Relaxed structures: I-42m Zr3GeO8(101) on P21/c Ag2SiS3(001)

3 cells of Zr3GeO8(101) on 2 of Ag2SiS3(001), with [11-1] along [100]; the film is strained by +4.5% and −4.3% in the plane and +0.0% along its normal. The learned potential PET-MAD placed the film on the substrate, for up to three pairs of terminations. DFT then relaxed up to 6 Å on each side of the interface, with the rest of the substrate held and the rest of the film rigid, and the same atoms of each slab alone.

The interface (32 Ag, 12 Ge, 96 O, 48 S, 16 Si and 36 Zr atoms), relaxed in r2SCAN+rVV10:
240
Lattice="6.5875 0 0 0 13.223 0 0 0 53.76" pbc="T T F"
S 6.018 1.668 6.734
Ag 1.052 6.537 6.657
S 6.018 8.28 6.734
Ag 1.052 13.148 6.657
S 2.569 4.672 6.877
S 2.569 11.283 6.877
Ag 0.326 3.821 7.665
Ag 0.326 10.433 7.665
S 3.085 1.165 8.439
S 3.085 7.777 8.439
Si 5.247 1.034 8.574
Si 3.2 5.605 8.644
Si 5.247 7.645 8.574
Si 3.2 12.217 8.644
S 5.347 5.491 8.887
S 5.347 12.102 8.887
Ag 1.731 2.574 10.029
Ag 1.731 9.185 10.029
S 5.893 2.005 10.324
S 5.893 8.616 10.324
S 2.252 4.991 10.418
S 2.252 11.602 10.418
Ag 0.806 0.223 11.547
Ag 4.195 3.529 11.516
Ag 0.806 6.835 11.547
Ag 4.195 10.14 11.516
S 2.739 1.676 12.643
S 2.739 8.288 12.643
S 5.68 5.317 12.695
S 5.68 11.929 12.695
Ag 3.27 5.88 13.175
Ag 3.27 12.492 13.175
S 6.185 2.176 14.136
S 6.185 8.787 14.136
Si 1.756 2.28 14.395
Si 6.295 4.332 14.432
Si 1.756 8.891 14.395
Si 6.295 10.943 14.432
S 1.866 4.436 14.692
S 1.866 11.047 14.692
Ag 4.781 0.731 15.652
Ag 4.781 7.343 15.652
S 2.371 1.294 16.132
S 2.371 7.906 16.132
S 5.312 4.935 16.184
S 5.312 11.547 16.184
Ag 3.855 3.083 17.311
Ag 0.658 6.388 17.28
Ag 3.855 9.694 17.311
Ag 0.658 13 17.28
S 5.789 1.629 18.408
S 5.789 8.241 18.408
S 2.142 4.6 18.46
S 2.142 11.212 18.46
Ag 6.32 4.037 18.939
Ag 6.32 10.649 18.939
S 2.647 1.13 19.9
S 2.647 7.742 19.9
Si 4.806 1.026 20.159
Si 2.757 5.585 20.197
Si 4.806 7.638 20.159
Si 2.757 12.197 20.197
S 4.916 5.482 20.456
S 4.916 12.093 20.456
Ag 1.243 2.574 21.417
Ag 1.243 9.186 21.417
S 5.421 2.011 21.896
S 1.774 4.982 21.948
S 5.421 8.623 21.896
S 1.774 11.594 21.948
Ag 3.708 3.529 23.045
Ag 3.708 10.14 23.045
Ag 0.318 0.223 23.076
Ag 0.318 6.835 23.076
S 2.173 1.685 24.136
S 2.247 8.256 24.148
S 5.155 5.367 24.159
S 5.411 11.776 24.307
Ag 3.107 12.649 24.616
Ag 2.743 5.853 24.739
S 5.485 2.243 25.616
Si 1.053 2.224 25.828
Si 5.697 4.403 25.923
Si 1.509 8.87 26.014
S 5.923 8.852 26.077
Si 6.154 11.007 26.121
S 1.273 4.381 26.174
S 1.753 11.048 26.168
Ag 4.102 0.93 27.246
S 1.581 1.047 27.488
S 4.601 5.153 27.524
S 2.426 7.861 27.569
S 5.464 11.94 27.858
Ag 5.484 7.559 28.285
Ag 3.021 11.608 28.302
Ag 1.583 3.248 28.653
O 4.54 0.752 29.578
O 0.16 9.272 29.581
O 2.403 5.018 29.651
Zr 0.162 0.041 29.972
Zr 2.378 8.781 30.027
Zr 4.668 4.473 30.061
O 1.841 12.149 30.18
O 6.29 3.333 30.276
O 4.088 7.72 30.261
O 3.877 10.28 30.349
O 6.148 5.931 30.434
O 1.688 1.485 30.529
Ge 5.632 9.999 30.716
Ge 3.434 1.26 30.824
Ge 1.269 5.622 30.835
O 6.046 11.678 31.204
O 3.878 2.903 31.317
O 1.734 7.264 31.337
O 6.07 0.859 31.664
O 3.931 5.304 31.719
O 1.676 9.713 31.682
Zr 2.47 11.498 32.031
Zr 0.293 2.642 32.108
Zr 4.677 7.114 32.091
O 3.601 0.204 32.258
O 1.408 4.608 32.301
O 5.781 9.049 32.253
O 4.209 11.109 33.043
O 2.035 2.296 33.109
O 6.427 6.715 33.081
Zr 3.391 3.935 33.211
Zr 1.175 8.355 33.2
O 1.229 12.596 33.224
Zr 5.568 12.723 33.168
O 5.634 3.78 33.271
O 3.422 8.209 33.269
O 6.33 1.327 34.11
O 4.157 5.748 34.135
O 1.958 10.156 34.13
Zr 2.303 0.755 34.365
Zr 0.109 5.184 34.359
Zr 4.488 9.598 34.356
O 1.946 4.383 34.843
O 6.324 8.789 34.83
O 4.135 13.174 34.822
O 3.831 2.58 34.917
O 1.636 7.004 34.912
O 6.029 11.407 34.896
Ge 5.471 2.133 35.421
Ge 3.275 6.541 35.421
Ge 1.079 10.949 35.421
O 6.224 3.63 35.958
O 4.028 8.038 35.958
O 1.832 12.446 35.958
O 1.614 1.673 36.063
O 6.006 6.081 36.063
O 3.81 10.489 36.063
Zr 2.277 3.487 36.663
Zr 0.081 7.895 36.663
Zr 4.473 12.303 36.663
O 5.671 1.039 36.807
O 3.475 5.447 36.807
O 1.279 9.854 36.807
O 4.085 3.121 37.536
O 1.89 7.529 37.536
O 6.281 11.936 37.536
Zr 1.073 0.362 37.683
Zr 5.464 4.77 37.683
Zr 3.269 9.178 37.683
O 3.307 0.289 37.817
O 1.111 4.697 37.817
O 5.503 9.105 37.817
O 1.742 2.225 38.551
O 6.134 6.633 38.551
O 3.938 11.04 38.551
Zr 4.415 1.627 38.908
Zr 2.219 6.035 38.908
Zr 0.023 10.443 38.908
O 6.219 0.778 39.332
O 4.023 5.186 39.332
O 1.827 9.594 39.332
O 5.891 3.4 39.379
O 3.695 7.808 39.379
O 1.499 12.215 39.379
Ge 0.933 2.956 39.939
Ge 5.324 7.364 39.939
Ge 3.129 11.772 39.939
O 3.882 0.045 40.476
O 1.686 4.453 40.476
O 6.078 8.861 40.476
O 3.664 2.496 40.582
O 1.468 6.904 40.582
O 5.86 11.312 40.582
Zr 4.327 4.31 41.181
Zr 2.131 8.718 41.181
Zr 6.522 13.126 41.181
O 1.133 1.862 41.325
O 5.525 6.27 41.325
O 3.329 10.677 41.325
O 6.134 3.974 42.089
O 3.938 8.382 42.089
O 1.742 12.789 42.089
Zr 3.136 1.178 42.162
Zr 0.94 5.586 42.162
Zr 5.332 9.994 42.162
O 5.372 1.136 42.281
O 3.176 5.543 42.281
O 0.98 9.951 42.281
O 3.868 3.016 43.07
O 1.672 7.424 43.07
O 6.063 11.831 43.07
Zr 6.438 2.49 43.447
Zr 4.242 6.898 43.447
Zr 2.046 11.306 43.447
O 1.316 4.253 43.88
O 5.707 8.661 43.88
O 3.512 13.069 43.88
O 1.686 1.712 43.963
O 6.078 6.12 43.963
O 3.882 10.527 43.963
Ge 2.882 3.614 44.384
Ge 0.686 8.022 44.384
Ge 5.078 12.429 44.384
O 5.784 0.815 44.798
O 3.588 5.222 44.798
O 1.392 9.63 44.798
O 5.896 3.336 45.322
O 3.7 7.744 45.322
O 1.504 12.151 45.322
O 3.271 2.659 45.81
O 1.075 7.067 45.81
O 5.466 11.475 45.81
Zr 2.075 0.851 45.886
Zr 6.467 5.259 45.886
Zr 4.271 9.667 45.886
Zr 5.256 1.711 46.476
Zr 3.06 6.119 46.476
Zr 0.865 10.526 46.476
O 3.775 0.461 46.898
O 1.579 4.869 46.898
O 5.97 9.277 46.898
O 0.537 1.265 47.1
O 4.928 5.673 47.1
O 2.733 10.08 47.1

The strained slab of I-42m Zr3GeO8(101) alone (12 Ge, 96 O and 36 Zr atoms), relaxed in r2SCAN+rVV10:
144
Lattice="6.5875 0 0 0 13.223 0 0 0 30.72" pbc="T T F"
O 4.755 0.703 6.591
O 2.558 5.11 6.592
O 0.361 9.517 6.593
Zr 0.193 0.155 7.125
Zr 4.584 4.562 7.126
Zr 2.386 8.969 7.127
O 6.234 3.361 7.24
O 4.037 7.77 7.239
O 1.841 12.175 7.237
O 1.789 1.526 7.294
O 6.18 5.934 7.295
O 3.982 10.343 7.297
Ge 3.516 1.269 7.704
Ge 1.32 5.676 7.706
Ge 5.71 10.085 7.706
O 3.882 2.927 8.279
O 1.685 7.335 8.28
O 6.077 11.743 8.278
O 6.246 0.927 8.815
O 4.049 5.335 8.815
O 1.852 9.744 8.816
Zr 0.338 2.822 9.009
Zr 4.729 7.23 9.008
Zr 2.535 11.638 9.006
O 3.678 0.253 9.19
O 1.481 4.661 9.192
O 5.872 9.069 9.193
O 2.042 2.303 10.08
O 6.433 6.711 10.08
O 4.238 11.119 10.081
O 5.665 3.756 10.302
Zr 3.39 3.935 10.253
O 3.468 8.163 10.301
Zr 1.194 8.343 10.254
O 1.274 12.57 10.301
Zr 5.586 12.75 10.253
O 6.355 1.265 11.262
O 4.159 5.673 11.262
O 1.964 10.079 11.264
Zr 2.249 0.807 11.414
Zr 0.053 5.216 11.414
Zr 4.444 9.623 11.414
O 1.891 4.365 11.857
O 6.282 8.773 11.857
O 4.087 13.181 11.857
O 3.816 2.597 11.955
O 1.62 7.005 11.955
O 6.012 11.413 11.955
Ge 5.452 2.148 12.479
Ge 3.256 6.556 12.479
Ge 1.06 10.964 12.479
O 6.205 3.645 13.017
O 4.009 8.053 13.017
O 1.813 12.461 13.017
O 1.595 1.688 13.122
O 5.987 6.096 13.122
O 3.791 10.504 13.122
Zr 2.258 3.503 13.721
Zr 0.062 7.91 13.721
Zr 4.454 12.318 13.721
O 5.652 1.054 13.865
O 3.456 5.462 13.865
O 1.26 9.869 13.865
O 4.066 3.136 14.595
O 1.871 7.543 14.595
O 6.262 11.951 14.595
Zr 1.054 0.377 14.742
Zr 5.445 4.785 14.742
Zr 3.25 9.193 14.742
O 3.288 0.304 14.875
O 1.092 4.712 14.875
O 5.484 9.12 14.875
O 1.724 2.24 15.61
O 6.115 6.647 15.61
O 3.919 11.055 15.61
Zr 4.396 1.642 15.967
Zr 2.2 6.05 15.967
Zr 0.004 10.458 15.967
O 6.2 0.793 16.39
O 5.872 3.415 16.438
O 4.004 5.201 16.39
O 3.676 7.823 16.438
O 1.808 9.608 16.39
O 1.48 12.23 16.438
Ge 0.914 2.971 16.998
Ge 5.306 7.379 16.998
Ge 3.11 11.787 16.998
O 3.863 0.06 17.535
O 1.667 4.468 17.535
O 6.059 8.876 17.535
O 3.645 2.511 17.64
O 1.449 6.919 17.64
O 5.841 11.327 17.64
Zr 4.308 4.325 18.239
Zr 2.112 8.733 18.239
Zr 6.504 13.141 18.239
O 1.114 1.877 18.384
O 5.506 6.285 18.384
O 3.31 10.692 18.384
O 6.115 3.989 19.147
O 3.919 8.397 19.147
O 1.723 12.804 19.147
Zr 3.117 1.193 19.221
Zr 0.921 5.601 19.221
Zr 5.313 10.009 19.221
O 5.353 1.151 19.34
O 3.157 5.558 19.34
O 0.961 9.966 19.34
O 3.849 3.031 20.128
O 1.653 7.439 20.128
O 6.044 11.846 20.128
Zr 6.419 2.505 20.505
Zr 4.223 6.913 20.505
Zr 2.027 11.321 20.505
O 1.297 4.268 20.938
O 5.689 8.676 20.938
O 3.493 13.084 20.938
O 1.667 1.727 21.021
O 6.059 6.135 21.021
O 3.863 10.542 21.021
Ge 2.863 3.629 21.442
Ge 0.667 8.037 21.442
Ge 5.059 12.444 21.442
O 5.765 0.83 21.856
O 3.569 5.237 21.856
O 1.373 9.645 21.856
O 5.877 3.351 22.381
O 3.681 7.759 22.381
O 1.485 12.166 22.381
Zr 2.056 0.867 22.945
O 3.252 2.675 22.868
Zr 6.447 5.274 22.945
O 1.056 7.082 22.868
Zr 4.252 9.682 22.945
O 5.447 11.49 22.868
Zr 5.237 1.726 23.534
Zr 3.041 6.134 23.534
Zr 0.846 10.541 23.534
O 3.756 0.476 23.956
O 1.56 4.884 23.956
O 5.951 9.292 23.956
O 0.518 1.28 24.159
O 4.91 5.688 24.159
O 2.714 10.095 24.159

The interface (32 Ag, 12 Ge, 96 O, 48 S, 16 Si and 36 Zr atoms), relaxed in r2SCAN+rVV10:
240
Lattice="6.5875 0 0 0 13.223 0 0 0 53.76" pbc="T T F"
Ag 4.303 3.221 6.633
Ag 4.303 9.833 6.633
S 6.163 1.689 6.794
S 2.569 4.848 6.768
S 6.163 8.301 6.794
S 2.569 11.46 6.768
Ag 0.416 3.919 7.635
Ag 0.416 10.531 7.635
S 3.099 1.187 8.425
S 3.099 7.799 8.425
Si 5.276 1.073 8.591
Si 3.235 5.642 8.587
Si 5.276 7.685 8.591
Si 3.235 12.254 8.587
S 5.388 5.536 8.861
S 5.388 12.147 8.861
Ag 1.721 2.577 10.009
Ag 1.721 9.189 10.009
S 2.267 4.996 10.342
S 2.267 11.608 10.342
S 5.896 2.011 10.363
S 5.896 8.623 10.363
Ag 0.806 0.223 11.531
Ag 4.195 3.529 11.501
Ag 0.806 6.835 11.531
Ag 4.195 10.14 11.501
S 2.739 1.676 12.628
S 2.739 8.288 12.628
S 5.68 5.317 12.68
S 5.68 11.929 12.68
Ag 3.27 5.88 13.16
Ag 3.27 12.492 13.16
S 6.185 2.176 14.12
S 6.185 8.787 14.12
Si 1.756 2.28 14.379
Si 6.295 4.332 14.417
Si 1.756 8.891 14.379
Si 6.295 10.943 14.417
S 1.866 4.436 14.676
S 1.866 11.047 14.676
Ag 4.781 0.731 15.637
Ag 4.781 7.343 15.637
S 2.371 1.294 16.117
S 2.371 7.906 16.117
S 5.312 4.935 16.168
S 5.312 11.547 16.168
Ag 3.855 3.083 17.296
Ag 0.658 6.388 17.265
Ag 3.855 9.694 17.296
Ag 0.658 13 17.265
S 5.789 1.629 18.392
S 2.142 4.6 18.444
S 5.789 8.241 18.392
S 2.142 11.212 18.444
Ag 6.32 4.037 18.924
Ag 6.32 10.649 18.924
S 2.647 1.13 19.884
S 2.647 7.742 19.884
Si 4.806 1.026 20.144
Si 4.806 7.638 20.144
Si 2.757 5.585 20.181
Si 2.757 12.197 20.181
S 4.916 5.482 20.441
S 4.916 12.093 20.441
Ag 1.243 2.574 21.401
Ag 1.243 9.186 21.401
S 5.421 2.011 21.881
S 1.774 4.982 21.933
S 5.421 8.623 21.881
S 1.774 11.594 21.933
Ag 3.708 3.529 23.029
Ag 3.708 10.14 23.029
Ag 0.318 0.223 23.06
Ag 0.318 6.835 23.06
S 5.334 5.165 24.118
S 2.377 8.14 24.145
S 2.131 1.771 24.189
S 5.051 12.049 24.358
Ag 2.931 5.783 24.641
S 5.752 8.875 25.459
S 1.567 11.145 25.571
Si 1.31 9.017 25.693
Ag 3.481 0.007 25.787
Si 6.016 11.015 25.899
Si 1.399 2.434 26.02
Si 5.877 4.472 25.993
S 5.809 2.29 26.156
S 1.435 4.615 26.308
S 2.536 1.51 27.532
S 4.666 5.371 27.463
Ag 4.503 7.901 27.461
S 1.781 8.523 27.695
S 5.654 11.412 27.917
Ag 3.302 10.726 28.132
Ag 1.502 6.226 28.393
Ag 5.747 2.024 28.543
O 4.717 8.934 29.55
O 0.332 0.435 29.712
O 2.563 4.683 29.656
Zr 0.365 9.675 29.942
Zr 2.53 0.875 30.092
Zr 4.823 5.208 30.073
O 2.015 10.801 30.173
O 4.246 1.961 30.311
O 6.472 6.323 30.297
O 6.319 3.745 30.378
O 4.036 12.633 30.437
O 1.871 8.206 30.524
Ge 1.438 4.071 30.839
Ge 3.614 8.419 30.81
Ge 5.779 12.905 30.81
O 6.221 11.232 31.231
O 4.065 6.783 31.32
O 1.893 2.425 31.361
O 6.263 8.838 31.648
O 4.095 4.383 31.74
O 1.838 13.194 31.746
Zr 2.66 11.399 32.02
Zr 4.824 2.579 32.146
Zr 0.471 7.053 32.095
O 3.79 9.482 32.241
O 5.933 0.635 32.336
O 1.574 5.076 32.314
O 0.001 2.988 33.092
O 2.214 7.398 33.114
O 4.38 11.787 33.072
Zr 1.335 1.339 33.245
Zr 3.562 5.763 33.225
Zr 5.75 10.178 33.172
O 1.415 10.319 33.24
O 3.577 1.486 33.304
O 5.805 5.918 33.284
O 6.499 8.364 34.126
O 4.323 3.943 34.152
O 2.138 12.777 34.177
Zr 4.651 0.083 34.375
Zr 0.277 4.52 34.375
Zr 2.472 8.935 34.382
O 4.303 9.734 34.841
O 6.488 0.906 34.862
O 1.801 2.696 34.936
O 2.114 5.316 34.86
O 4.001 7.105 34.939
O 6.201 11.506 34.912
Ge 3.443 3.151 35.441
Ge 5.639 7.559 35.441
Ge 1.248 11.966 35.441
O 4.196 1.654 35.979
O 6.392 6.062 35.979
O 2.001 10.469 35.979
O 6.175 3.611 36.084
O 1.783 8.018 36.084
O 3.979 12.426 36.084
Zr 0.25 1.797 36.683
Zr 2.446 6.204 36.683
Zr 4.641 10.612 36.683
O 3.644 4.245 36.827
O 5.84 8.653 36.827
O 1.448 13.06 36.827
O 2.058 2.163 37.556
O 4.254 6.571 37.556
O 6.45 10.979 37.556
Zr 3.437 0.514 37.704
Zr 5.633 4.922 37.704
Zr 1.242 9.33 37.704
O 5.672 0.587 37.837
O 1.28 4.995 37.837
O 3.476 9.403 37.837
O 6.303 3.059 38.572
O 1.911 7.467 38.572
O 4.107 11.875 38.572
Zr 2.388 3.657 38.928
Zr 4.584 8.065 38.928
Zr 0.192 12.472 38.928
O 1.996 0.098 39.352
O 3.863 1.884 39.4
O 4.192 4.506 39.352
O 6.059 6.292 39.4
O 6.388 8.914 39.352
O 1.668 10.7 39.4
Ge 5.493 2.328 39.959
Ge 1.101 6.736 39.959
Ge 3.297 11.143 39.959
O 6.246 0.831 40.497
O 1.855 5.239 40.497
O 4.05 9.646 40.497
O 1.637 2.788 40.602
O 3.833 7.196 40.602
O 6.029 11.603 40.602
Zr 2.3 0.974 41.201
Zr 4.495 5.381 41.201
Zr 0.104 9.789 41.201
O 5.693 3.422 41.345
O 1.302 7.83 41.345
O 3.498 12.238 41.345
O 4.106 1.31 42.109
O 6.302 5.718 42.109
O 1.911 10.126 42.109
Zr 1.109 4.106 42.183
Zr 3.305 8.514 42.183
Zr 5.501 12.921 42.183
O 3.345 4.149 42.301
O 5.54 8.556 42.301
O 1.149 12.964 42.301
O 1.84 2.268 43.09
O 4.036 6.676 43.09
O 6.232 11.084 43.09
Zr 4.411 2.794 43.467
Zr 0.019 7.202 43.467
Zr 2.215 11.609 43.467
O 5.876 1.031 43.9
O 1.485 5.439 43.9
O 3.68 9.846 43.9
O 6.247 3.572 43.983
O 1.855 7.98 43.983
O 4.051 12.388 43.983
Ge 0.855 1.67 44.404
Ge 3.05 6.078 44.404
Ge 5.246 10.486 44.404
O 1.561 0.062 44.818
O 3.757 4.47 44.818
O 5.953 8.877 44.818
O 3.869 1.948 45.343
O 6.064 6.356 45.343
O 1.673 10.764 45.343
O 1.243 2.625 45.83
O 3.439 7.032 45.83
O 5.635 11.44 45.83
Zr 4.439 0.025 45.907
Zr 0.048 4.433 45.907
Zr 2.244 8.84 45.907
Zr 3.229 3.573 46.496
Zr 5.425 7.981 46.496
Zr 1.033 12.389 46.496
O 6.139 0.415 46.918
O 1.747 4.823 46.918
O 3.943 9.231 46.918
O 5.097 4.019 47.121
O 0.706 8.427 47.121
O 2.901 12.835 47.121

The interface (32 Ag, 12 Ge, 96 O, 48 S, 16 Si and 36 Zr atoms), relaxed in r2SCAN+rVV10:
240
Lattice="6.5875 0 0 0 13.223 0 0 0 53.76" pbc="T T F"
S 6.018 1.668 6.729
Ag 1.052 6.537 6.653
S 6.018 8.28 6.729
Ag 1.052 13.148 6.653
S 2.569 4.672 6.873
S 2.569 11.283 6.873
Ag 0.326 3.821 7.66
Ag 0.326 10.433 7.66
S 3.085 1.165 8.434
S 3.085 7.777 8.434
Si 5.247 1.034 8.569
Si 3.2 5.605 8.64
Si 5.247 7.645 8.569
Si 3.2 12.217 8.64
S 5.347 5.491 8.882
S 5.347 12.102 8.882
Ag 1.731 2.574 10.025
Ag 1.731 9.185 10.025
S 5.893 2.005 10.319
S 5.893 8.616 10.319
S 2.252 4.991 10.413
S 2.252 11.602 10.413
Ag 0.806 0.223 11.543
Ag 4.195 3.529 11.511
Ag 0.806 6.835 11.543
Ag 4.195 10.14 11.511
S 2.739 1.676 12.639
S 2.739 8.288 12.639
S 5.68 5.317 12.691
S 5.68 11.929 12.691
Ag 3.27 5.88 13.171
Ag 3.27 12.492 13.171
S 6.185 2.176 14.131
S 6.185 8.787 14.131
Si 1.756 2.28 14.39
Si 6.295 4.332 14.428
Si 1.756 8.891 14.39
Si 6.295 10.943 14.428
S 1.866 4.436 14.687
S 1.866 11.047 14.687
Ag 4.781 0.731 15.648
Ag 4.781 7.343 15.648
S 2.371 1.294 16.128
S 2.371 7.906 16.128
S 5.312 4.935 16.179
S 5.312 11.547 16.179
Ag 3.855 3.083 17.307
Ag 0.658 6.388 17.276
Ag 3.855 9.694 17.307
Ag 0.658 13 17.276
S 5.789 1.629 18.403
S 5.789 8.241 18.403
S 2.142 4.6 18.455
S 2.142 11.212 18.455
Ag 6.32 4.037 18.935
Ag 6.32 10.649 18.935
S 2.647 1.13 19.895
S 2.647 7.742 19.895
Si 4.806 1.026 20.155
Si 2.757 5.585 20.192
Si 4.806 7.638 20.155
Si 2.757 12.197 20.192
S 4.916 5.482 20.451
S 4.916 12.093 20.451
Ag 1.243 2.574 21.412
Ag 1.243 9.186 21.412
S 5.421 2.011 21.892
S 1.774 4.982 21.944
S 5.421 8.623 21.892
S 1.774 11.594 21.944
Ag 3.708 3.529 23.04
Ag 3.708 10.14 23.04
Ag 0.318 0.223 23.071
Ag 0.318 6.835 23.071
S 2.226 1.675 24.062
S 2.322 8.232 24.116
S 5.092 5.402 24.335
S 5.451 11.689 24.275
Ag 3.189 12.659 24.572
Ag 2.624 5.788 24.712
S 5.576 2.11 25.446
Si 1.139 2.138 25.802
Si 5.678 4.211 25.938
Si 1.691 9.003 25.952
S 6.137 8.839 26.143
Si 6.209 11.048 26.132
S 1.79 11.154 26.132
S 1.25 4.32 26.188
Ag 4.107 0.9 27.11
S 1.649 1.011 27.459
S 2.899 8.241 27.497
Ag 5.444 7.037 27.733
S 4.72 4.622 27.783
S 5.492 12.121 27.788
Ag 2.6 3.267 28.342
Ag 3.764 10.415 28.377
O 4.33 1.516 29.524
O 2.054 5.872 29.55
O 0.126 10.077 29.554
O 2.777 11.997 29.813
O 0.757 3.204 29.906
O 4.978 7.546 29.936
Zr 0.762 11.946 29.993
Zr 5.344 3.213 30.093
Zr 2.939 7.583 30.08
O 1.522 0.635 30.839
O 3.684 9.516 30.843
Zr 3.783 0.165 30.909
O 5.941 5.083 30.894
Zr 1.688 4.615 31.03
Zr 6.012 8.928 30.986
O 3.621 3.725 31.341
O 5.726 12.491 31.258
O 1.365 8.109 31.385
O 5.636 2.034 31.764
O 3.344 6.399 31.779
O 1.169 10.915 31.775
Ge 0.709 1.515 32.109
Ge 5.021 5.912 32.129
Ge 2.818 10.351 32.123
O 3.326 1.071 32.719
O 1.423 3.006 32.709
O 5.733 7.413 32.696
O 5.505 9.886 32.749
O 3.573 11.839 32.666
O 1.095 5.487 32.793
Zr 3.946 2.906 33.302
Zr 1.75 7.311 33.346
Zr 6.14 11.729 33.274
O 0.77 0.427 33.502
O 5.138 4.841 33.532
O 2.943 9.258 33.511
O 5.746 2.567 34.298
O 3.546 6.986 34.309
O 1.349 11.384 34.299
Zr 2.774 13.001 34.342
Zr 0.571 4.179 34.363
Zr 4.963 8.603 34.357
O 2.82 4.121 34.521
O 0.612 8.529 34.523
O 5.018 12.939 34.501
O 3.434 1.658 35.237
O 1.239 6.065 35.237
O 5.63 10.473 35.237
Zr 6.107 1.06 35.594
Zr 3.911 5.468 35.594
Zr 1.715 9.876 35.594
O 1.324 0.211 36.018
O 5.715 4.619 36.018
O 3.52 9.026 36.018
O 0.995 2.833 36.065
O 5.387 7.24 36.065
O 3.191 11.648 36.065
Ge 2.625 2.389 36.625
Ge 0.429 6.797 36.625
Ge 4.821 11.204 36.625
O 3.378 3.886 37.163
O 1.182 8.294 37.163
O 5.574 12.701 37.163
O 5.356 1.929 37.268
O 3.16 6.337 37.268
O 0.965 10.744 37.268
Zr 6.019 3.743 37.867
Zr 3.823 8.151 37.867
Zr 1.627 12.559 37.867
O 2.825 1.295 38.011
O 0.629 5.702 38.011
O 5.021 10.11 38.011
O 1.24 3.377 38.74
O 5.631 7.784 38.74
O 3.436 12.192 38.74
Zr 4.815 0.618 38.888
Zr 2.619 5.025 38.888
Zr 0.423 9.433 38.888
O 0.462 0.545 39.021
O 4.853 4.953 39.021
O 2.657 9.36 39.021
O 5.484 2.48 39.755
O 3.288 6.888 39.755
O 1.093 11.296 39.755
Zr 1.569 1.883 40.112
Zr 5.961 6.291 40.112
Zr 3.765 10.698 40.112
O 3.373 1.034 40.536
O 1.178 5.441 40.536
O 5.569 9.849 40.536
O 3.045 3.656 40.584
O 0.849 8.063 40.584
O 5.241 12.471 40.584
Ge 4.675 3.212 41.144
Ge 2.479 7.62 41.144
Ge 0.283 12.027 41.144
O 1.036 0.301 41.681
O 5.428 4.709 41.681
O 3.232 9.117 41.681
O 0.819 2.752 41.786
O 5.21 7.16 41.786
O 3.014 11.567 41.786
Zr 3.731 0.19 42.362
O 4.957 1.979 42.359
Zr 1.535 4.598 42.362
O 2.762 6.387 42.359
Zr 5.927 9.006 42.362
O 0.566 10.794 42.359
Zr 0.276 1.454 43.359
O 3.346 4.155 43.366
Zr 4.668 5.862 43.359
O 1.15 8.562 43.366
Zr 2.472 10.27 43.359
O 5.542 12.97 43.366
O 2.486 1.295 43.546
O 0.291 5.702 43.546
O 4.682 10.11 43.546
O 1.018 3.254 44.472
O 5.41 7.662 44.472
O 3.214 12.069 44.472
O 5.256 2.065 44.799
Zr 3.272 2.707 44.811
O 3.06 6.473 44.799
Zr 1.077 7.115 44.811
O 0.864 10.88 44.799
Zr 5.468 11.523 44.811
O 0.751 0.475 45.38
O 5.143 4.883 45.38
O 2.947 9.291 45.38
Ge 0.106 4.05 45.828
Ge 4.498 8.458 45.828
Ge 2.302 12.866 45.828
O 3.393 0.977 46.265
O 1.198 5.384 46.265
O 5.589 9.792 46.265
Zr 5.529 1.128 46.493
Zr 3.333 5.536 46.493
Zr 1.137 9.943 46.493
O 3.169 3.582 46.597
O 0.973 7.99 46.597
O 5.364 12.398 46.597
O 6.414 2.888 47.115
O 4.218 7.296 47.115
O 2.022 11.704 47.115
